Relaxed surfaces of CaThRh4 (F-43m)

Miller indices refer to the conventional cell with roughly a = 7.6 Å. A slab's termination, or an adsorbate's site, needn't be the most stable one. Unless it was free, the lattice is the bulk crystal's, which may come from another functional.

A (100) slab (6 Ca, 24 Rh and 6 Th atoms), relaxed in RPBE:
36
Lattice="7.6658 0 0 0 7.6658 0 0 0 27.1187" pbc="T T F"
Th 5.749 1.916 8.381
Rh 3.08 1.241 8.839
Rh 0.753 2.592 8.839
Rh 6.407 4.585 8.818
Rh 5.091 6.914 8.818
Ca 3.261 4.4 8.943
Ca 0.572 7.099 8.943
Rh 0.879 4.755 10.687
Rh 2.954 6.744 10.687
Rh 4.837 0.95 10.905
Rh 6.661 2.883 10.905
Th 1.916 1.916 11.418
Th 5.749 5.749 11.456
Rh 2.872 4.735 12.475
Rh 0.961 6.764 12.475
Rh 6.796 0.948 12.629
Rh 4.703 2.885 12.629
Ca 3.785 0 13.559
Ca 0.048 3.833 13.559
Rh 4.703 4.78 14.489
Rh 6.796 6.718 14.489
Rh 0.961 0.902 14.644
Rh 2.872 2.931 14.644
Th 5.749 1.916 15.663
Th 1.916 5.749 15.701
Rh 6.661 4.783 16.214
Rh 4.837 6.716 16.214
Rh 2.954 0.922 16.432
Rh 0.879 2.911 16.432
Ca 0.572 0.567 18.176
Ca 3.261 3.266 18.176
Rh 5.091 0.752 18.301
Rh 6.407 3.081 18.301
Rh 0.753 5.073 18.28
Rh 3.08 6.425 18.28
Th 5.749 5.749 18.738

A (100) slab with H added as an adsorbate (6 Ca, 1 H, 24 Rh and 6 Th atoms), relaxed in RPBE with the first 19 atoms held:
37
Lattice="7.6658 0 0 0 7.6658 0 0 0 27.1187" pbc="T T F"
Th 5.749 1.916 7.131
Rh 3.08 1.241 7.589
Rh 0.753 2.592 7.589
Rh 6.407 4.585 7.568
Rh 5.091 6.914 7.568
Ca 3.261 4.4 7.693
Ca 0.572 7.099 7.693
Rh 0.879 4.755 9.437
Rh 2.954 6.744 9.437
Rh 4.837 0.95 9.655
Rh 6.661 2.883 9.655
Th 1.916 1.916 10.168
Th 5.749 5.749 10.206
Rh 2.872 4.735 11.225
Rh 0.961 6.764 11.225
Rh 6.796 0.948 11.379
Rh 4.703 2.885 11.379
Ca 3.785 0 12.309
Ca 0.048 3.833 12.309
Rh 4.746 4.855 13.197
Rh 2.84 2.909 13.344
Rh 6.834 6.74 13.257
Rh 0.964 0.894 13.372
Th 5.557 2.096 14.41
Th 2.097 5.557 14.496
Rh 6.716 4.825 14.979
Rh 4.893 6.775 14.997
Rh 2.926 0.904 15.177
Rh 0.859 2.873 15.169
Ca 0.257 0.244 16.427
Rh 4.972 0.823 17.01
Rh 0.778 4.962 17.038
Rh 6.359 3.057 17.052
Rh 3.098 6.39 17.12
Ca 2.907 2.944 17.329
Th 5.527 5.5 17.481
H 1.939 5.612 18.236

A (100) slab with CO added as an adsorbate (1 C, 6 Ca, 1 O, 24 Rh and 6 Th atoms), relaxed in RPBE with the first 19 atoms held:
38
Lattice="7.6658 0 0 0 7.6658 0 0 0 27.1187" pbc="T T F"
Th 5.749 1.916 7.131
Rh 3.08 1.241 7.589
Rh 0.753 2.592 7.589
Rh 6.407 4.585 7.568
Rh 5.091 6.914 7.568
Ca 3.261 4.4 7.693
Ca 0.572 7.099 7.693
Rh 0.879 4.755 9.437
Rh 2.954 6.744 9.437
Rh 4.837 0.95 9.655
Rh 6.661 2.883 9.655
Th 1.916 1.916 10.168
Th 5.749 5.749 10.206
Rh 2.872 4.735 11.225
Rh 0.961 6.764 11.225
Rh 6.796 0.948 11.379
Rh 4.703 2.885 11.379
Ca 3.785 0 12.309
Ca 0.048 3.833 12.309
Rh 4.78 4.828 13.215
Rh 0.955 0.892 13.341
Rh 2.839 2.863 13.269
Rh 6.798 6.72 13.264
Th 5.501 2.15 14.409
Th 2.129 5.527 14.45
Rh 4.841 6.795 15.034
Rh 0.909 2.906 15.108
Rh 6.686 4.836 15.087
Rh 2.874 0.951 15.172
Ca 0.048 0.109 16.23
Rh 0.869 4.982 16.964
Rh 4.826 0.967 17.096
Rh 6.651 2.989 17.088
Rh 3.017 6.554 17.086
Th 5.222 5.372 17.53
Ca 2.349 2.572 17.727
C 5.088 2.548 18.164
O 4.316 3.32 18.867

A (100) slab (6 Ca, 24 Rh and 6 Th atoms), relaxed in RPBE with the first 19 atoms held:
36
Lattice="7.6658 0 0 0 7.6658 0 0 0 27.1187" pbc="T T F"
Th 5.749 1.916 7.131
Rh 3.08 1.241 7.589
Rh 0.753 2.592 7.589
Rh 6.407 4.585 7.568
Rh 5.091 6.914 7.568
Ca 3.261 4.4 7.693
Ca 0.572 7.099 7.693
Rh 0.879 4.755 9.437
Rh 2.954 6.744 9.437
Rh 4.837 0.95 9.655
Rh 6.661 2.883 9.655
Th 1.916 1.916 10.168
Th 5.749 5.749 10.206
Rh 2.872 4.735 11.225
Rh 0.961 6.764 11.225
Rh 6.796 0.948 11.379
Rh 4.703 2.885 11.379
Ca 3.785 0 12.309
Ca 0.048 3.833 12.309
Rh 4.764 4.841 13.21
Rh 2.834 2.897 13.334
Rh 6.818 6.744 13.258
Rh 0.946 0.893 13.384
Th 5.532 2.122 14.426
Th 2.122 5.538 14.474
Rh 6.728 4.838 14.999
Rh 4.894 6.781 15.007
Rh 2.916 0.911 15.176
Rh 0.87 2.873 15.18
Ca 0.196 0.196 16.36
Rh 4.955 0.834 17.022
Rh 0.814 4.961 17.005
Rh 6.389 3.057 17.083
Rh 3.079 6.384 17.094
Ca 2.845 2.868 17.407
Th 5.456 5.455 17.47

A (100) slab with O added as an adsorbate (6 Ca, 1 O, 24 Rh and 6 Th atoms), relaxed in RPBE with the first 19 atoms held:
37
Lattice="7.6658 0 0 0 7.6658 0 0 0 27.1187" pbc="T T F"
Th 5.749 1.916 7.131
Rh 3.08 1.241 7.589
Rh 0.753 2.592 7.589
Rh 6.407 4.585 7.568
Rh 5.091 6.914 7.568
Ca 3.261 4.4 7.693
Ca 0.572 7.099 7.693
Rh 0.879 4.755 9.437
Rh 2.954 6.744 9.437
Rh 4.837 0.95 9.655
Rh 6.661 2.883 9.655
Th 1.916 1.916 10.168
Th 5.749 5.749 10.206
Rh 2.872 4.735 11.225
Rh 0.961 6.764 11.225
Rh 6.796 0.948 11.379
Rh 4.703 2.885 11.379
Ca 3.785 0 12.309
Ca 0.048 3.833 12.309
Rh 0.931 0.839 13.34
Rh 2.806 2.895 13.278
Rh 4.731 4.797 13.325
Rh 6.768 6.697 13.273
Th 5.638 2.079 14.324
Th 2.053 5.616 14.375
Rh 2.861 0.983 15.11
Rh 0.894 2.777 15.11
Rh 4.856 6.796 15.101
Rh 6.784 4.852 15.158
Ca 7.564 7.53 16.339
Rh 4.849 1.115 16.868
Rh 1.18 4.747 16.875
Rh 6.706 2.914 17.045
Rh 2.922 6.81 16.994
Th 4.626 4.658 17.199
Ca 2.111 2.082 17.944
O 2.909 4.071 18.28

A (100) slab with O added as an adsorbate (6 Ca, 1 O, 24 Rh and 6 Th atoms), relaxed in RPBE with the first 19 atoms held:
37
Lattice="7.6658 0 0 0 7.6658 0 0 0 27.1187" pbc="T T F"
Th 5.749 1.916 7.131
Rh 3.08 1.241 7.589
Rh 0.753 2.592 7.589
Rh 6.407 4.585 7.568
Rh 5.091 6.914 7.568
Ca 3.261 4.4 7.693
Ca 0.572 7.099 7.693
Rh 0.879 4.755 9.437
Rh 2.954 6.744 9.437
Rh 4.837 0.95 9.655
Rh 6.661 2.883 9.655
Th 1.916 1.916 10.168
Th 5.749 5.749 10.206
Rh 2.872 4.735 11.225
Rh 0.961 6.764 11.225
Rh 6.796 0.948 11.379
Rh 4.703 2.885 11.379
Ca 3.785 0 12.309
Ca 0.048 3.833 12.309
Rh 4.761 4.834 13.233
Rh 0.943 0.877 13.346
Rh 2.822 2.894 13.284
Rh 6.794 6.721 13.286
Th 5.526 2.151 14.398
Th 2.152 5.525 14.449
Rh 2.884 0.957 15.139
Rh 0.906 2.838 15.141
Rh 6.709 4.82 15.092
Rh 4.862 6.758 15.089
Ca 0.041 0.038 16.241
Rh 4.941 0.945 16.928
Rh 0.932 4.93 16.915
Rh 6.703 2.861 16.995
Rh 2.877 6.717 16.985
Th 5.157 5.173 17.641
Ca 2.5 2.513 17.81
O 3.956 3.896 18.659

A (100) slab with OH added as an adsorbate (6 Ca, 1 H, 1 O, 24 Rh and 6 Th atoms), relaxed in RPBE with the first 19 atoms held:
38
Lattice="7.6658 0 0 0 7.6658 0 0 0 27.1187" pbc="T T F"
Th 5.749 1.916 7.131
Rh 3.08 1.241 7.589
Rh 0.753 2.592 7.589
Rh 6.407 4.585 7.568
Rh 5.091 6.914 7.568
Ca 3.261 4.4 7.693
Ca 0.572 7.099 7.693
Rh 0.879 4.755 9.437
Rh 2.954 6.744 9.437
Rh 4.837 0.95 9.655
Rh 6.661 2.883 9.655
Th 1.916 1.916 10.168
Th 5.749 5.749 10.206
Rh 2.872 4.735 11.225
Rh 0.961 6.764 11.225
Rh 6.796 0.948 11.379
Rh 4.703 2.885 11.379
Ca 3.785 0 12.309
Ca 0.048 3.833 12.309
Rh 2.81 2.869 13.293
Rh 4.742 4.804 13.31
Rh 6.776 6.709 13.262
Rh 0.923 0.843 13.359
Th 5.592 2.096 14.334
Th 2.108 5.585 14.373
Rh 2.845 0.946 15.147
Rh 0.887 2.793 15.13
Rh 6.763 4.836 15.09
Rh 4.881 6.807 15.088
Ca 7.608 7.596 16.29
Rh 1.124 4.879 16.84
Rh 4.896 1.116 16.86
Rh 6.688 3.035 17.084
Rh 3.065 6.682 17.082
Th 4.744 4.74 17.312
Ca 2.169 2.232 17.891
O 3.718 3.474 19.055
H 4.388 2.884 19.452

A (100) slab with OH added as an adsorbate (6 Ca, 1 H, 1 O, 24 Rh and 6 Th atoms), relaxed in RPBE with the first 19 atoms held:
38
Lattice="7.6658 0 0 0 7.6658 0 0 0 27.1187" pbc="T T F"
Th 5.749 1.916 7.131
Rh 3.08 1.241 7.589
Rh 0.753 2.592 7.589
Rh 6.407 4.585 7.568
Rh 5.091 6.914 7.568
Ca 3.261 4.4 7.693
Ca 0.572 7.099 7.693
Rh 0.879 4.755 9.437
Rh 2.954 6.744 9.437
Rh 4.837 0.95 9.655
Rh 6.661 2.883 9.655
Th 1.916 1.916 10.168
Th 5.749 5.749 10.206
Rh 2.872 4.735 11.225
Rh 0.961 6.764 11.225
Rh 6.796 0.948 11.379
Rh 4.703 2.885 11.379
Ca 3.785 0 12.309
Ca 0.048 3.833 12.309
Rh 6.725 6.652 13.213
Rh 1.016 0.941 13.262
Rh 4.716 4.785 13.31
Rh 2.888 2.956 13.358
Th 6.036 1.625 14.388
Th 1.635 6.026 14.433
Rh 2.907 0.987 15.148
Rh 0.936 2.849 15.142
Rh 6.676 4.765 15.113
Rh 4.818 6.722 15.112
Th 3.833 3.829 16.155
Rh 4.705 1.125 16.985
Rh 6.507 2.989 16.981
Rh 1.126 4.681 16.952
Rh 3.006 6.513 16.951
Ca 1.303 1.311 17.773
Ca 6.338 6.34 17.779
O 0.159 7.494 19.03
H 0.689 6.968 19.651

A (100) slab (6 Ca, 24 Rh and 6 Th atoms), relaxed in RPBE with the first 19 atoms held:
36
Lattice="7.6658 0 0 0 7.6658 0 0 0 27.1187" pbc="T T F"
Th 5.749 1.916 7.131
Rh 3.08 1.241 7.589
Rh 0.753 2.592 7.589
Rh 6.407 4.585 7.568
Rh 5.091 6.914 7.568
Ca 3.261 4.4 7.693
Ca 0.572 7.099 7.693
Rh 0.879 4.755 9.437
Rh 2.954 6.744 9.437
Rh 4.837 0.95 9.655
Rh 6.661 2.883 9.655
Th 1.916 1.916 10.168
Th 5.749 5.749 10.206
Rh 2.872 4.735 11.225
Rh 0.961 6.764 11.225
Rh 6.796 0.948 11.379
Rh 4.703 2.885 11.379
Ca 3.785 0 12.309
Ca 0.048 3.833 12.309
Rh 2.802 2.862 13.295
Rh 4.748 4.801 13.332
Rh 6.778 6.706 13.261
Rh 0.913 0.834 13.354
Th 5.606 2.083 14.329
Th 2.097 5.591 14.367
Rh 2.83 0.917 15.126
Rh 0.868 2.766 15.13
Rh 6.799 4.841 15.103
Rh 4.891 6.836 15.101
Ca 7.59 7.575 16.32
Rh 4.844 1.222 16.879
Rh 1.221 4.828 16.863
Th 4.787 4.778 17.099
Rh 3.112 6.671 17.129
Rh 6.676 3.086 17.151
Ca 2.172 2.17 17.734

A (100) slab with Ca6Rh2 beyond the crystal's formula (12 Ca, 26 Rh and 6 Th atoms), relaxed in r2SCAN:
44
Lattice="7.558 0 0 0 7.558 0 0 0 34.515" pbc="T T F"
Ca 0.256 7.304 10
Ca 4.032 3.538 10.145
Rh 6.048 1.517 11.14
Ca 0.134 3.72 11.44
Ca 3.84 7.436 11.438
Rh 0.957 0.879 12.534
Rh 6.679 6.608 12.532
Rh 2.851 2.877 12.603
Rh 4.676 4.72 12.607
Th 5.626 1.939 13.587
Th 1.872 5.694 13.58
Rh 2.818 0.923 14.374
Rh 0.958 2.821 14.387
Rh 6.637 4.744 14.368
Rh 4.742 6.607 14.393
Ca 7.54 0.017 15.386
Ca 3.76 3.796 15.43
Rh 4.722 0.955 16.312
Rh 6.61 2.842 16.303
Rh 0.955 4.732 16.296
Rh 2.831 6.606 16.309
Th 1.889 1.866 17.257
Th 5.668 5.678 17.257
Rh 6.615 0.955 18.203
Rh 4.727 2.842 18.212
Rh 2.824 4.732 18.219
Rh 0.948 6.606 18.206
Ca 3.797 0.017 19.129
Ca 0.019 3.796 19.085
Rh 0.961 0.923 20.141
Rh 2.821 2.821 20.128
Rh 4.7 4.744 20.147
Rh 6.595 6.607 20.122
Th 5.711 1.939 20.928
Th 1.907 5.694 20.935
Rh 0.928 2.877 21.912
Rh 6.661 4.72 21.908
Rh 2.822 0.879 21.981
Rh 4.658 6.608 21.983
Ca 3.645 3.72 23.075
Ca 7.497 7.436 23.077
Rh 5.289 1.517 23.375
Ca 7.305 3.538 24.37
Ca 3.523 7.304 24.515

A (100) slab with Ca3Rh2 beyond the crystal's formula (6 Ca, 14 Rh and 3 Th atoms), relaxed in r2SCAN:
23
Lattice="5.3443 0 0 0 5.3443 0 0 0 34.515" pbc="T T F"
Ca 0.615 0.004 10.014
Rh 3.385 0.006 11.081
Ca 2.832 2.678 11.392
Rh 0.018 1.314 12.58
Rh 0.017 4.042 12.581
Th 2.579 0.006 13.525
Rh 1.34 2.677 14.394
Rh 4.017 2.677 14.398
Ca 5.299 0.001 15.386
Rh 2.672 1.34 16.32
Rh 2.671 4.018 16.31
Th 0.003 2.669 17.257
Rh 1.332 0 18.195
Rh 3.998 0.001 18.205
Ca 2.671 2.717 19.129
Rh 5.34 1.332 20.121
Rh 5.34 4 20.117
Th 2.666 0.093 20.99
Rh 1.358 2.655 21.935
Rh 3.974 2.655 21.934
Ca 5.338 5.185 23.123
Rh 2.666 4.631 23.434
Ca 2.668 2.057 24.501

A (100) slab with Ca3 beyond the crystal's formula (6 Ca, 12 Rh and 3 Th atoms), relaxed in r2SCAN:
21
Lattice="5.3443 0 0 0 5.3443 0 0 0 34.515" pbc="T T F"
Ca 0 0 10.153
Ca 2.672 2.672 11.485
Rh 0 1.293 12.573
Rh 0 4.051 12.573
Th 2.672 0 13.609
Rh 1.328 2.672 14.367
Rh 4.017 2.672 14.367
Ca 0 0 15.421
Rh 2.672 1.327 16.298
Rh 2.672 4.017 16.298
Th 0 2.672 17.257
Rh 1.345 0 18.217
Rh 3.999 0 18.217
Ca 2.672 2.672 19.094
Rh 0 1.345 20.148
Rh 0 4 20.148
Th 2.672 0 20.906
Rh 1.379 2.672 21.942
Rh 3.965 2.672 21.942
Ca 0 0 23.03
Ca 2.672 2.672 24.362

A (100) slab with Ca3Rh4 beyond the crystal's formula (5 Ca, 12 Rh and 2 Th atoms), relaxed in r2SCAN:
19
Lattice="5.3443 0 0 0 5.3443 0 0 0 26.957" pbc="T T F"
Ca 2.672 0 7.844
Rh 1.271 2.672 8.877
Rh 4.073 2.672 8.877
Ca 0 0 9.701
Rh 2.672 1.336 10.653
Rh 2.672 4.008 10.653
Th 0 2.672 11.6
Rh 1.32 0 12.497
Rh 4.024 0 12.497
Ca 2.672 2.672 13.478
Rh 0 1.32 14.46
Rh 0 4.024 14.46
Th 2.672 0 15.357
Rh 1.336 2.672 16.304
Rh 4.008 2.672 16.304
Ca 0 0 17.256
Rh 2.672 1.271 18.08
Rh 2.672 4.073 18.08
Ca 0 2.672 19.113

A (100) slab with Ca4Rh2 beyond the crystal's formula (10 Ca, 26 Rh and 6 Th atoms), relaxed in r2SCAN:
42
Lattice="7.558 0 0 0 7.558 0 0 0 34.515" pbc="T T F"
Ca 0.501 7.069 10.224
Rh 2.512 5.069 11.064
Ca 3.95 0.007 11.417
Ca 0.023 3.621 11.414
Rh 0.877 1 12.585
Rh 2.929 2.84 12.587
Rh 4.742 4.655 12.585
Rh 6.577 6.711 12.587
Th 1.843 5.731 13.433
Th 5.654 1.931 13.654
Rh 2.843 0.938 14.366
Rh 0.996 2.85 14.417
Rh 6.64 4.737 14.366
Rh 4.725 6.581 14.417
Ca 3.733 3.834 15.37
Ca 0.016 7.55 15.41
Rh 4.725 0.96 16.3
Rh 6.608 2.846 16.299
Rh 0.947 4.738 16.32
Rh 2.83 6.624 16.312
Th 1.889 1.9 17.257
Th 5.668 5.653 17.257
Rh 6.612 0.96 18.215
Rh 4.729 2.846 18.216
Rh 2.832 4.738 18.195
Rh 0.949 6.624 18.203
Ca 0.046 3.834 19.145
Ca 3.763 7.55 19.105
Rh 0.936 0.938 20.149
Rh 2.783 2.85 20.098
Rh 4.697 4.737 20.149
Rh 6.612 6.581 20.098
Th 5.683 1.931 20.861
Th 1.936 5.731 21.082
Rh 2.902 1 21.93
Rh 0.85 2.84 21.928
Rh 6.595 4.655 21.93
Rh 4.76 6.711 21.928
Ca 7.387 0.007 23.098
Ca 3.756 3.621 23.101
Rh 1.267 5.069 23.451
Ca 3.278 7.069 24.291

A (100) slab with Ca2Rh2Th beyond the crystal's formula (5 Ca, 14 Rh and 4 Th atoms), relaxed in r2SCAN:
23
Lattice="5.3443 0 0 0 5.3443 0 0 0 30.736" pbc="T T F"
Ca 2.929 0.429 8.028
Rh 2.931 3.163 9.043
Th 0.259 2.797 9.659
Rh 1.629 5.1 10.649
Rh 4.233 5.101 10.646
Ca 2.93 2.329 11.67
Rh 0.256 1.116 12.483
Rh 0.253 3.785 12.533
Th 2.917 5.061 13.538
Rh 1.58 2.43 14.408
Rh 4.261 2.429 14.404
Ca 0.235 5.109 15.368
Rh 2.915 1.083 16.332
Rh 2.914 3.764 16.328
Th 0.283 2.427 17.198
Rh 1.559 5.091 18.203
Rh 4.228 5.088 18.253
Ca 3.016 2.414 19.066
Rh 0.244 1.111 20.09
Rh 0.245 3.715 20.087
Th 2.547 5.085 21.077
Rh 2.181 2.414 21.693
Ca 4.915 2.415 22.708
